Relaxed structures: Pnma Ni2Si(101) on P63/mmc BN(0001)

2 cells of Ni2Si(101) on 12 of BN(0001), with [010] along [1-210]; the film is strained by +1.5% and +1.4% in the plane and −1.6% along its normal. The learned potential PET-MAD placed the film on the substrate, for up to three pairs of terminations. DFT then relaxed up to 6 Å on each side of the interface, with the rest of the substrate held and the rest of the film rigid, and the same atoms of each slab alone.

The strained slab of Pnma Ni2Si(101) alone (48 Ni and 24 Si atoms), relaxed in r2SCAN+rVV10:
72
Lattice="-3.7534 -6.5011 0 7.5069 -4.3341 0 0 0 24" pbc="T T F"
Ni 4.245 -8.958 6.71
Ni 6.121 -5.707 6.71
Si 1.861 -5.414 6.917
Si 3.737 -2.163 6.917
Ni -0.156 -6.417 7.109
Ni -0.924 -3.807 7.065
Ni 1.721 -3.166 7.109
Ni 0.953 -0.556 7.065
Ni 2.014 -7.67 7.356
Si 4.341 -6.847 7.402
Ni 3.891 -4.419 7.356
Si 6.218 -3.596 7.402
Si -1.865 -5.431 8.327
Si 0.012 -2.18 8.327
Ni 0.601 -4.687 8.769
Ni 2.478 -1.436 8.769
Ni 3.625 -8.6 9.034
Ni 5.501 -5.35 9.034
Ni 2.909 -6.019 9.081
Ni 4.785 -2.769 9.081
Si 0.796 -6.966 9.283
Si 2.672 -3.715 9.283
Ni -1.466 -3.494 9.599
Ni 0.41 -0.244 9.599
Ni -0.951 -5.957 10.422
Ni 0.925 -2.707 10.422
Si 4.314 -6.832 10.695
Si 6.19 -3.581 10.695
Ni 2.202 -7.779 10.924
Ni 4.079 -4.528 10.924
Ni 1.442 -5.169 11.019
Ni 3.319 -1.919 11.019
Ni 4.468 -9.09 11.323
Ni 6.345 -5.839 11.323
Si -0.565 -4.015 11.611
Si 1.312 -0.764 11.611
Si 0.66 -6.883 12.374
Si 2.537 -3.633 12.374
Ni 3.087 -6.123 12.65
Ni 4.964 -2.872 12.65
Ni 5.369 -7.447 13.049
Ni -1.383 -5.711 12.974
Ni 7.246 -4.197 13.049
Ni 0.494 -2.46 12.974
Si 3.25 -8.385 13.229
Si 5.126 -5.135 13.229
Ni 1.016 -4.923 13.539
Ni 2.893 -1.673 13.539
Ni 1.565 -7.409 14.394
Ni 3.442 -4.159 14.394
Si -0.72 -3.922 14.716
Si 1.157 -0.672 14.716
Ni 4.662 -9.198 14.858
Ni 3.958 -6.625 14.919
Ni 6.539 -5.947 14.858
Ni 5.835 -3.375 14.919
Ni -0.488 -6.223 15.165
Ni 1.389 -2.972 15.165
Si 1.913 -5.442 15.627
Si 3.79 -2.191 15.627
Si 3.251 -8.38 16.541
Si 5.127 -5.13 16.541
Ni 5.537 -7.534 16.615
Ni 7.414 -4.283 16.615
Ni 0.238 -4.472 16.849
Ni 2.114 -1.221 16.849
Ni 0.998 -7.08 16.917
Ni 2.875 -3.83 16.917
Si -1.781 -5.474 16.988
Si 0.095 -2.224 16.988
Ni 3.32 -6.253 17.233
Ni 5.196 -3.003 17.233

The interface (72 B, 72 N, 48 Ni and 24 Si atoms), relaxed in r2SCAN+rVV10:
216
Lattice="-3.7534 -6.5011 0 7.5069 -4.3341 0 0 0 44.8" pbc="T T F"
N 2.519 -10.113 7.221
B 1.268 -9.39 7.221
B 3.77 -9.39 7.221
N -1.235 -7.946 7.221
N 1.268 -7.946 7.221
N 3.77 -7.946 7.221
B -2.486 -7.223 7.221
B 0.017 -7.223 7.221
B 2.519 -7.223 7.221
B 5.021 -7.223 7.221
N -2.486 -5.779 7.221
N 0.017 -5.779 7.221
N 2.519 -5.779 7.221
N 5.021 -5.779 7.221
B -1.234 -5.056 7.221
B 1.268 -5.056 7.221
B 3.77 -5.056 7.221
B 6.272 -5.056 7.221
N -1.235 -3.612 7.221
N 1.268 -3.612 7.221
N 3.77 -3.612 7.221
B 0.017 -2.889 7.221
B 2.519 -2.889 7.221
N 0.017 -1.444 7.221
N 3.744 -9.4 10.544
B 1.242 -7.955 10.544
B 3.744 -7.955 10.544
N -0.01 -7.233 10.544
N 2.493 -7.233 10.544
N 4.995 -7.233 10.544
B -2.512 -5.788 10.544
B -0.01 -5.788 10.544
B 2.493 -5.788 10.544
B 4.995 -5.788 10.544
N -1.261 -5.066 10.544
N 1.241 -5.066 10.544
N 3.744 -5.066 10.544
N 6.246 -5.066 10.544
B -1.261 -3.621 10.544
B 1.242 -3.621 10.544
B 3.744 -3.621 10.544
B 6.246 -3.621 10.544
N -0.01 -2.899 10.544
N 2.493 -2.899 10.544
N 4.995 -2.899 10.544
B -0.01 -1.454 10.544
B 2.493 -1.454 10.544
N 1.241 -0.732 10.544
B 3.753 -9.39 13.913
N 1.251 -7.946 13.913
N 3.753 -7.946 13.913
B 0 -7.224 13.913
B 2.502 -7.223 13.913
B 5.005 -7.223 13.913
N -2.502 -5.779 13.913
N 0 -5.779 13.913
N 2.502 -5.779 13.913
N 5.005 -5.779 13.913
B -1.251 -5.056 13.913
B 1.251 -5.056 13.913
B 3.753 -5.056 13.913
B 6.256 -5.056 13.913
N -1.251 -3.612 13.913
N 1.251 -3.612 13.913
N 3.753 -3.612 13.913
N 6.256 -3.612 13.913
B 0 -2.889 13.913
B 2.502 -2.889 13.913
B 5.005 -2.889 13.913
N 0 -1.445 13.913
N 2.502 -1.445 13.913
B 1.251 -0.722 13.913
N 3.753 -9.39 17.148
B 1.251 -7.946 17.148
B 3.753 -7.946 17.148
N 0 -7.224 17.148
N 2.502 -7.223 17.148
N 5.005 -7.223 17.148
B -2.502 -5.779 17.148
B 0 -5.779 17.148
B 2.502 -5.779 17.148
B 5.005 -5.779 17.148
N -1.251 -5.056 17.148
N 1.251 -5.056 17.148
N 3.753 -5.056 17.148
N 6.256 -5.056 17.148
B -1.251 -3.612 17.148
B 1.251 -3.612 17.148
B 3.753 -3.612 17.148
B 6.256 -3.612 17.148
N 0 -2.889 17.148
N 2.502 -2.889 17.148
N 5.005 -2.889 17.148
B 0 -1.445 17.148
B 2.502 -1.445 17.148
N 1.251 -0.722 17.148
N 2.487 -10.101 20.456
B 1.236 -9.379 20.456
B 3.739 -9.379 20.458
N -1.266 -7.934 20.465
N 1.236 -7.934 20.456
N 3.739 -7.934 20.455
B -2.517 -7.212 20.465
B -0.015 -7.212 20.463
B 2.488 -7.212 20.456
B 4.99 -7.212 20.458
N -2.517 -5.767 20.463
N -0.015 -5.767 20.465
N 2.487 -5.767 20.456
N 4.99 -5.767 20.455
B -1.266 -5.045 20.465
B 1.237 -5.045 20.462
B 3.739 -5.045 20.456
B 6.241 -5.045 20.458
N -1.266 -3.6 20.462
N 1.236 -3.6 20.465
N 3.738 -3.6 20.456
B -0.015 -2.878 20.465
B 2.488 -2.878 20.463
N -0.014 -1.433 20.463
N 3.708 -9.374 23.733
B 1.206 -7.927 23.74
B 3.711 -7.93 23.716
N 2.458 -7.207 23.704
N 4.961 -7.208 23.711
B 2.457 -5.762 23.73
B 4.961 -5.764 23.716
N 3.708 -5.041 23.704
N 6.211 -5.04 23.733
B 3.705 -3.598 23.74
B 6.213 -3.597 23.728
N 4.959 -2.874 23.729
N -0.044 -7.208 23.781
B -2.547 -5.764 23.776
B -0.045 -5.763 23.795
N -1.296 -5.041 23.787
N 1.206 -5.041 23.784
B -1.296 -3.596 23.768
B 1.205 -3.595 23.795
N -0.045 -2.874 23.787
N 2.458 -2.874 23.781
B -0.044 -1.429 23.775
B 2.457 -1.429 23.791
N 1.207 -0.707 23.781
Si 3.205 -6.209 26.85
Si 5.072 -2.953 26.845
Ni 3.66 -8.648 27.029
Ni 5.545 -5.383 27.029
Ni -1.579 -5.606 27.247
Ni 0.291 -2.367 27.247
Ni 1.238 -5.073 27.302
Si -1.733 -3.358 27.303
Ni 3.109 -1.819 27.307
Si 0.16 -0.117 27.303
Ni 1.719 -7.519 27.903
Ni 3.596 -4.267 27.903
Si -0.099 -6.466 28.687
Si 1.776 -3.218 28.687
Ni 4.19 -6.778 28.805
Ni 6.067 -3.527 28.801
Ni -0.334 -4.166 29.02
Ni 1.543 -0.915 29.021
Ni 4.635 -9.202 29.249
Ni 6.512 -5.951 29.249
Ni 2.014 -5.521 29.606
Ni 3.891 -2.271 29.608
Si 2.625 -8.042 29.906
Si 4.502 -4.79 29.906
Si -1.756 -3.345 30.599
Si 0.119 -0.094 30.6
Ni -1.134 -5.871 30.783
Ni 0.742 -2.62 30.783
Ni 1.094 -7.156 31.32
Ni 3.718 -6.505 31.256
Ni 2.97 -3.906 31.32
Ni 5.595 -3.255 31.256
Si 0.838 -4.842 31.492
Si 2.714 -1.592 31.492
Ni 4.24 -8.974 31.778
Ni 6.116 -5.724 31.778
Ni -0.894 -3.845 32.669
Ni 0.982 -0.595 32.669
Si 2.501 -7.968 32.968
Si 4.378 -4.718 32.968
Ni 2.264 -5.664 33.128
Ni 4.141 -2.414 33.128
Ni -0.385 -6.304 33.167
Ni 1.492 -3.053 33.167
Ni 4.516 -6.966 33.55
Ni 6.393 -3.716 33.55
Si -2.399 -5.142 33.829
Si -0.522 -1.891 33.829
Si 0.662 -4.74 34.504
Si 2.539 -1.49 34.504
Ni 1.246 -7.242 34.818
Ni 3.123 -3.991 34.818
Ni -1.355 -3.578 35.161
Ni 0.521 -0.328 35.161
Ni 3.574 -8.585 35.285
Ni 5.45 -5.334 35.285
Si 3.357 -6.291 35.605
Ni -0.874 -6.021 35.637
Si 5.234 -3.04 35.605
Ni 1.003 -2.771 35.637
Ni 1.584 -5.267 36.54
Ni 3.461 -2.017 36.54
Si -2.52 -5.064 37.012
Si -0.643 -1.814 37.012
Ni 2.089 -7.725 37.065
Ni 4.828 -7.139 37.073
Ni 3.965 -4.475 37.065
Ni 6.705 -3.888 37.073
Ni -0.39 -4.129 37.351
Ni 1.486 -0.878 37.351
Si 0.099 -6.576 37.631
Si 1.976 -3.325 37.631

The strained slab of Pnma Ni2Si(101) alone (48 Ni and 24 Si atoms), relaxed in r2SCAN+rVV10:
72
Lattice="-3.7534 -6.5011 0 7.5069 -4.3341 0 0 0 24" pbc="T T F"
Si 3.197 -6.207 6.586
Si 5.074 -2.956 6.586
Ni 3.659 -8.641 6.798
Ni 5.536 -5.39 6.798
Ni -1.59 -5.61 7.048
Ni 0.287 -2.36 7.048
Ni 1.24 -5.077 7.104
Si -1.733 -3.361 7.063
Ni 3.116 -1.827 7.104
Si 0.144 -0.11 7.063
Ni 1.721 -7.521 7.678
Ni 3.597 -4.271 7.679
Si -0.1 -6.47 8.48
Si 1.777 -3.22 8.481
Ni 4.172 -6.77 8.566
Ni 6.049 -3.519 8.566
Ni -0.347 -4.161 8.801
Ni 1.53 -0.91 8.801
Ni 4.615 -9.193 9.028
Ni 6.492 -5.943 9.028
Ni 2.006 -5.52 9.395
Ni 3.883 -2.269 9.395
Si 2.611 -8.036 9.683
Si 4.488 -4.785 9.684
Si -1.773 -3.338 10.376
Si 0.104 -0.088 10.376
Ni -1.152 -5.864 10.562
Ni 0.725 -2.613 10.562
Ni 3.707 -6.502 11.032
Ni 5.584 -3.251 11.032
Ni 1.077 -7.15 11.1
Ni 2.953 -3.899 11.099
Si 0.82 -4.835 11.271
Si 2.696 -1.584 11.271
Ni 4.224 -8.968 11.557
Ni 6.1 -5.718 11.556
Ni -0.912 -3.839 12.448
Ni 0.964 -0.588 12.448
Si 2.483 -7.962 12.747
Si 4.36 -4.711 12.747
Ni -0.403 -6.297 12.946
Ni 2.246 -5.658 12.907
Ni 1.474 -3.047 12.946
Ni 4.123 -2.407 12.907
Ni 4.498 -6.96 13.328
Ni 6.375 -3.709 13.328
Si -2.417 -5.135 13.608
Si -0.54 -1.885 13.608
Si 0.645 -4.734 14.283
Si 2.521 -1.483 14.283
Ni 1.228 -7.235 14.597
Ni 3.105 -3.985 14.597
Ni -1.373 -3.572 14.939
Ni 0.504 -0.321 14.939
Ni 3.556 -8.578 15.064
Ni 5.433 -5.328 15.064
Si 3.339 -6.284 15.384
Ni -0.892 -6.014 15.415
Si 5.216 -3.034 15.384
Ni 0.985 -2.764 15.415
Ni 1.566 -5.26 16.319
Ni 3.443 -2.01 16.319
Ni 2.071 -7.719 16.844
Si -2.538 -5.058 16.79
Ni 3.948 -4.468 16.844
Si -0.661 -1.807 16.79
Ni 4.81 -7.132 16.851
Ni 6.687 -3.881 16.851
Ni -0.408 -4.122 17.13
Ni 1.468 -0.872 17.13
Si 0.081 -6.569 17.41
Si 1.958 -3.318 17.41

The interface (72 B, 72 N, 48 Ni and 24 Si atoms), relaxed in r2SCAN+rVV10:
216
Lattice="-3.7534 -6.5011 0 7.5069 -4.3341 0 0 0 44.8" pbc="T T F"
N 2.519 -10.113 7.294
B 1.268 -9.39 7.295
B 3.77 -9.39 7.295
N -1.235 -7.946 7.294
N 1.268 -7.946 7.294
N 3.77 -7.946 7.294
B -2.486 -7.223 7.295
B 0.017 -7.223 7.295
B 2.519 -7.223 7.295
B 5.021 -7.223 7.295
N -2.486 -5.779 7.294
N 0.017 -5.779 7.294
N 2.519 -5.779 7.294
N 5.021 -5.779 7.294
B -1.234 -5.056 7.295
B 1.268 -5.056 7.295
B 3.77 -5.056 7.295
B 6.272 -5.056 7.295
N -1.235 -3.612 7.294
N 1.268 -3.612 7.294
N 3.77 -3.612 7.294
B 0.017 -2.889 7.295
B 2.519 -2.889 7.295
N 0.017 -1.444 7.294
N 3.744 -9.4 10.617
B 1.242 -7.955 10.618
B 3.744 -7.955 10.618
N -0.01 -7.233 10.617
N 2.493 -7.233 10.617
N 4.995 -7.233 10.617
B -2.512 -5.788 10.618
B -0.01 -5.788 10.618
B 2.493 -5.788 10.618
B 4.995 -5.788 10.618
N -1.261 -5.066 10.617
N 1.241 -5.066 10.617
N 3.744 -5.066 10.617
N 6.246 -5.066 10.617
B -1.261 -3.621 10.618
B 1.242 -3.621 10.618
B 3.744 -3.621 10.618
B 6.246 -3.621 10.618
N -0.01 -2.899 10.617
N 2.493 -2.899 10.617
N 4.995 -2.899 10.617
B -0.01 -1.454 10.618
B 2.493 -1.454 10.618
N 1.241 -0.732 10.617
B 3.753 -9.39 13.986
N 1.251 -7.946 13.986
N 3.753 -7.946 13.986
B 0 -7.224 13.986
B 2.502 -7.223 13.986
B 5.005 -7.223 13.986
N -2.502 -5.779 13.986
N 0 -5.779 13.986
N 2.502 -5.779 13.986
N 5.005 -5.779 13.986
B -1.251 -5.056 13.986
B 1.251 -5.056 13.986
B 3.753 -5.056 13.986
B 6.256 -5.056 13.986
N -1.251 -3.612 13.986
N 1.251 -3.612 13.986
N 3.753 -3.612 13.986
N 6.256 -3.612 13.986
B 0 -2.889 13.986
B 2.502 -2.889 13.986
B 5.005 -2.889 13.986
N 0 -1.445 13.986
N 2.502 -1.445 13.986
B 1.251 -0.722 13.986
N 3.753 -9.39 17.222
B 1.251 -7.946 17.222
B 3.753 -7.946 17.222
N 0 -7.224 17.222
N 2.502 -7.223 17.222
N 5.005 -7.223 17.222
B -2.502 -5.779 17.222
B 0 -5.779 17.222
B 2.502 -5.779 17.222
B 5.005 -5.779 17.222
N -1.251 -5.056 17.222
N 1.251 -5.056 17.222
N 3.753 -5.056 17.222
N 6.256 -5.056 17.222
B -1.251 -3.612 17.222
B 1.251 -3.612 17.222
B 3.753 -3.612 17.222
B 6.256 -3.612 17.222
N 0 -2.889 17.222
N 2.502 -2.889 17.222
N 5.005 -2.889 17.222
B 0 -1.445 17.222
B 2.502 -1.445 17.222
N 1.251 -0.722 17.222
B 3.773 -9.41 20.455
N 1.272 -7.965 20.473
N 3.775 -7.965 20.455
B 0.021 -7.243 20.479
B 2.524 -7.244 20.469
B 5.026 -7.242 20.458
N -2.482 -5.798 20.457
N 0.023 -5.798 20.48
N 2.523 -5.799 20.479
N 5.025 -5.797 20.459
B -1.229 -5.078 20.467
B 1.273 -5.076 20.482
B 3.774 -5.076 20.471
B 6.276 -5.074 20.458
N -1.23 -3.633 20.463
N 1.272 -3.631 20.486
N 3.773 -3.632 20.478
N 6.275 -3.63 20.454
B 0.021 -2.909 20.471
B 2.523 -2.908 20.482
B 5.024 -2.908 20.469
N 0.02 -1.465 20.463
N 2.522 -1.463 20.48
B 1.271 -0.741 20.467
N 3.793 -9.431 23.577
B 3.792 -7.989 23.638
N 5.045 -7.265 23.632
B -2.465 -5.819 23.641
N 6.296 -5.097 23.632
B 6.296 -3.65 23.638
B 1.292 -7.988 23.746
N 2.542 -7.266 23.712
B 5.044 -5.82 23.679
N -1.211 -5.1 23.687
B -1.212 -3.655 23.69
N 5.044 -2.931 23.712
B 0.039 -1.486 23.69
N 1.291 -0.764 23.687
N 0.04 -7.265 23.785
B 0.037 -5.821 23.786
B 2.545 -5.824 23.796
N 3.794 -5.099 23.756
B 1.29 -3.653 23.846
B 3.797 -3.655 23.796
N 0.04 -2.932 23.76
B 2.541 -1.483 23.785
N 1.29 -5.1 23.866
N 2.543 -2.929 23.866
Si 5.257 -8.104 26.744
Si 7.129 -4.86 26.744
Ni -2.108 -6.023 26.882
Ni -0.228 -2.775 26.864
Ni 1.076 -5.684 27.044
Ni 2.944 -2.452 27.045
Ni 3.271 -9.129 27.191
Ni 5.143 -5.876 27.203
Si 2.985 -6.797 27.258
Si 4.863 -3.547 27.256
Si -0.446 -6.984 28.149
Si 1.426 -3.73 28.158
Ni -0.844 -4.585 28.447
Ni 1.031 -1.337 28.447
Ni 1.511 -8.115 28.542
Ni 3.388 -4.862 28.549
Ni 4.351 -7.586 28.92
Ni 6.229 -4.332 28.92
Si -2.944 -5.54 29.066
Si -1.065 -2.291 29.059
Ni 1.118 -5.723 29.476
Ni 2.996 -2.468 29.478
Ni -1.267 -6.512 30.238
Ni 0.607 -3.26 30.242
Si 2.866 -6.726 30.433
Si 4.742 -3.476 30.433
Ni 3.078 -9.012 30.633
Ni 4.957 -5.763 30.63
Ni -1.757 -4.062 30.771
Ni 0.12 -0.81 30.771
Ni 0.845 -7.729 31.062
Ni 2.72 -4.478 31.062
Si 0.205 -5.197 31.434
Si 2.082 -1.945 31.435
Si -2.849 -5.596 32.112
Si -0.972 -2.346 32.112
Ni 4.089 -7.417 32.398
Ni 5.965 -4.167 32.398
Ni -0.833 -6.767 32.732
Ni 1.044 -3.516 32.732
Ni 1.79 -6.113 32.803
Ni 3.667 -2.863 32.803
Si 2.052 -8.419 32.958
Si 3.929 -5.169 32.958
Ni -1.357 -4.291 33.322
Ni 0.52 -1.041 33.322
Ni 3.756 -9.405 34.146
Ni 5.633 -6.154 34.146
Si 0.393 -5.299 34.477
Si 2.27 -2.049 34.477
Ni 0.653 -7.617 34.63
Ni 3.235 -6.938 34.629
Ni 2.53 -4.366 34.63
Ni 5.112 -3.688 34.629
Ni -1.7 -6.257 34.958
Ni 0.177 -3.007 34.958
Si 5.234 -8.091 35.438
Si 7.11 -4.84 35.438
Si 2.358 -8.598 35.971
Si 4.235 -5.347 35.971
Ni 1.648 -6.024 36.368
Ni 3.525 -2.774 36.368
Ni -0.582 -4.733 36.614
Ni 1.295 -1.482 36.614
Ni 4.304 -9.722 36.722
Ni 6.181 -6.472 36.722
Si -0.428 -6.989 36.797
Si 1.449 -3.739 36.797
Ni 3.753 -7.237 37.121
Ni 5.63 -3.986 37.121
Ni 1.34 -8.011 37.77
Ni 3.217 -4.761 37.77

The strained slab of Pnma Ni2Si(101) alone (48 Ni and 24 Si atoms), relaxed in r2SCAN+rVV10:
72
Lattice="-3.7534 -6.5011 0 7.5069 -4.3341 0 0 0 25.6" pbc="T T F"
Si -2.145 -3.836 7.208
Si -0.261 -0.589 7.204
Ni -2.01 -6.08 7.417
Ni -0.134 -2.83 7.417
Ni 1.184 -5.758 7.648
Ni 3.037 -2.494 7.635
Ni 3.365 -9.191 7.702
Si 3.098 -6.863 7.741
Ni 5.248 -5.929 7.702
Si 4.949 -3.597 7.791
Si -0.36 -7.031 8.72
Si 1.514 -3.785 8.72
Ni -0.762 -4.635 8.986
Ni 1.115 -1.384 8.988
Ni 1.616 -8.148 9.074
Ni 3.47 -4.936 9.074
Ni 4.442 -7.638 9.423
Ni 6.326 -4.391 9.423
Si -2.855 -5.59 9.586
Si -0.981 -2.343 9.586
Ni 3.082 -2.521 10.045
Ni 1.193 -5.764 10.062
Ni -1.193 -6.555 10.794
Ni 0.683 -3.305 10.794
Si 2.964 -6.783 10.953
Si 4.845 -3.535 10.953
Ni 3.173 -9.069 11.158
Ni 5.05 -5.818 11.158
Ni -1.687 -4.102 11.305
Ni 0.194 -0.854 11.307
Ni 0.937 -7.787 11.607
Ni 2.817 -4.531 11.607
Si 0.269 -5.234 11.998
Si 2.157 -1.99 11.986
Si -2.763 -5.647 12.654
Si -0.887 -2.397 12.654
Ni 4.175 -7.468 12.94
Ni 6.051 -4.217 12.94
Ni -0.747 -6.817 13.273
Ni 1.876 -6.164 13.345
Ni 1.13 -3.567 13.273
Ni 3.753 -2.913 13.345
Si 2.138 -8.47 13.499
Si 4.014 -5.22 13.499
Ni -1.271 -4.342 13.863
Ni 0.606 -1.091 13.863
Ni 3.842 -9.455 14.687
Ni 5.719 -6.205 14.687
Si 0.479 -5.35 15.018
Si 2.356 -2.099 15.018
Ni 0.739 -7.667 15.172
Ni 3.321 -6.989 15.17
Ni 2.616 -4.417 15.172
Ni 5.198 -3.739 15.17
Ni -1.614 -6.308 15.5
Ni 0.263 -3.057 15.5
Si -2.188 -3.808 15.98
Si -0.311 -0.557 15.98
Si 2.444 -8.649 16.512
Si 4.321 -5.398 16.512
Ni 1.734 -6.075 16.91
Ni 3.611 -2.824 16.91
Ni -0.496 -4.783 17.156
Ni 1.381 -1.533 17.156
Si -0.342 -7.04 17.339
Ni -3.117 -5.439 17.263
Si 1.534 -3.789 17.339
Ni -1.24 -2.189 17.263
Ni 3.839 -7.288 17.662
Ni 5.716 -4.037 17.662
Ni 1.426 -8.062 18.312
Ni 3.302 -4.811 18.312
